Relaxed structures: Fm-3m HfC(100) on P6/mmm HfB2(10-11)

4 cells of HfC(100) on 3 of HfB2(10-11), with [01-1] along [1-10-1]; the film is strained by +1.5% and −4.8% in the plane and +0.8% along its normal. The learned potential PET-MAD placed the film on the substrate, for up to three pairs of terminations. DFT then relaxed up to 6 Å on each side of the interface, with the rest of the substrate held and the rest of the film rigid, and the same atoms of each slab alone.

The interface (36 B, 20 C and 38 Hf atoms), relaxed in r2SCAN+rVV10:
94
Lattice="-4.6992 -4.4089 0 4.6992 -4.4089 0 0 0 35.84" pbc="T T F"
B 0.002 -6.543 6.629
B -1.565 -2.134 6.629
B 1.568 -2.134 6.629
Hf -3.132 -3.984 6.886
Hf 0.001 -3.984 6.886
Hf 3.134 -3.984 6.886
B -1.565 -5.916 7.109
B 1.568 -5.916 7.109
B 0.002 -1.507 7.109
B -1.566 -4.773 8.639
B 1.566 -4.773 8.639
B 0 -0.364 8.639
Hf -0.001 -6.69 9.025
Hf -1.567 -2.281 9.025
Hf 1.566 -2.281 9.025
B -3.134 -4.196 9.324
B -0.001 -4.196 9.324
B 3.132 -4.196 9.324
B -3.132 -3.082 10.775
B 0 -3.082 10.775
B 3.133 -3.082 10.775
Hf -1.566 -5.002 11.126
Hf 1.566 -5.002 11.126
Hf 0 -0.593 11.126
B 0 -6.935 11.474
B -1.566 -2.526 11.474
B 1.566 -2.526 11.474
B -3.133 -5.822 12.9
B 0 -5.822 12.9
B 3.133 -5.822 12.9
Hf -3.131 -3.334 13.258
Hf -0.002 -3.334 13.258
Hf 3.133 -3.338 13.263
B -1.566 -5.255 13.607
B 1.568 -5.258 13.61
B -0.002 -0.849 13.61
B 0.007 -8.542 15.052
B -1.567 -4.145 15.05
B 1.559 -4.133 15.052
Hf -0.004 -6.065 15.383
Hf -1.567 -1.652 15.397
Hf 1.57 -1.656 15.383
B -3.113 -3.573 15.756
B -0.02 -3.573 15.756
B 3.133 -3.574 15.777
B 1.579 -6.851 17.165
B -0.013 -2.442 17.165
B -1.567 -6.855 17.263
Hf -0.002 -8.744 17.508
Hf 1.568 -4.335 17.508
Hf -1.567 -4.439 17.589
B 0.045 -6.267 17.832
B 1.521 -1.857 17.831
B -1.567 -1.907 17.905
C 3.132 -5.25 19.191
C 0.741 -7.465 20.048
C 0.823 -3.056 20.049
Hf 3.132 -2.974 19.961
C -1.567 -5.128 20.104
Hf -3.806 -5.224 20.163
Hf 0.671 -5.224 20.163
Hf -1.567 -2.948 20.201
Hf 0.75 -7.414 22.435
Hf -1.567 -5.205 22.442
C 0.789 -5.214 22.407
C -1.567 -2.974 22.411
Hf 0.815 -3.005 22.435
C 3.132 -3.022 22.368
C 0.776 -0.805 22.407
Hf 3.132 -5.198 22.552
C 0.783 -7.409 24.762
C -1.567 -5.204 24.762
Hf 0.782 -5.205 24.762
C 3.132 -5.204 24.762
Hf -1.568 -3.001 24.762
C 0.783 -3 24.762
Hf 3.132 -3.001 24.762
Hf 0.782 -0.796 24.762
Hf 0.784 -7.41 27.052
Hf -1.566 -5.205 27.052
C 0.781 -5.205 27.111
Hf 3.134 -5.205 27.052
C -1.569 -3.001 27.111
Hf 0.784 -3.001 27.052
C 3.13 -3.001 27.111
C 0.781 -0.796 27.111
Hf 0.781 -5.205 29.327
Hf -1.568 -3.001 29.327
Hf 3.131 -3.001 29.327
Hf 0.781 -0.796 29.327
C 0.782 -7.41 29.413
C -1.568 -5.205 29.413
C 3.131 -5.205 29.413
C 0.782 -3.001 29.413

The strained slab of Fm-3m HfC(100) alone (20 C and 20 Hf atoms), relaxed in r2SCAN+rVV10:
40
Lattice="-4.6992 -4.4089 0 4.6992 -4.4089 0 0 0 22.4" pbc="T T F"
C 0.778 -7.258 6.526
C -1.571 -5.053 6.526
C 3.128 -5.053 6.526
C 0.778 -2.849 6.526
Hf -1.571 -7.258 6.612
Hf -3.921 -5.053 6.612
Hf 0.778 -5.053 6.612
Hf -1.571 -2.849 6.612
C -1.571 -7.258 8.853
Hf 0.779 -7.258 8.891
C -3.921 -5.053 8.853
Hf -1.571 -5.053 8.891
C 0.778 -5.053 8.853
Hf 3.128 -5.053 8.891
C -1.571 -2.849 8.853
Hf 0.779 -2.849 8.891
Hf -1.571 -7.258 11.201
C 0.779 -7.257 11.201
Hf -3.921 -5.053 11.201
C -1.57 -5.052 11.201
Hf 0.778 -5.053 11.201
C 3.129 -5.052 11.201
Hf -1.571 -2.849 11.201
C 0.779 -2.848 11.201
Hf 0.78 -7.258 13.491
Hf -1.569 -5.053 13.491
Hf 3.13 -5.053 13.491
Hf 0.78 -2.849 13.491
C -1.572 -7.258 13.55
C -3.922 -5.053 13.55
C 0.777 -5.053 13.55
C -1.572 -2.849 13.55
Hf -1.572 -7.258 15.766
Hf -3.921 -5.053 15.766
Hf 0.778 -5.053 15.766
Hf -1.572 -2.849 15.766
C 0.778 -7.258 15.852
C -1.571 -5.053 15.852
C 3.128 -5.053 15.852
C 0.778 -2.849 15.852
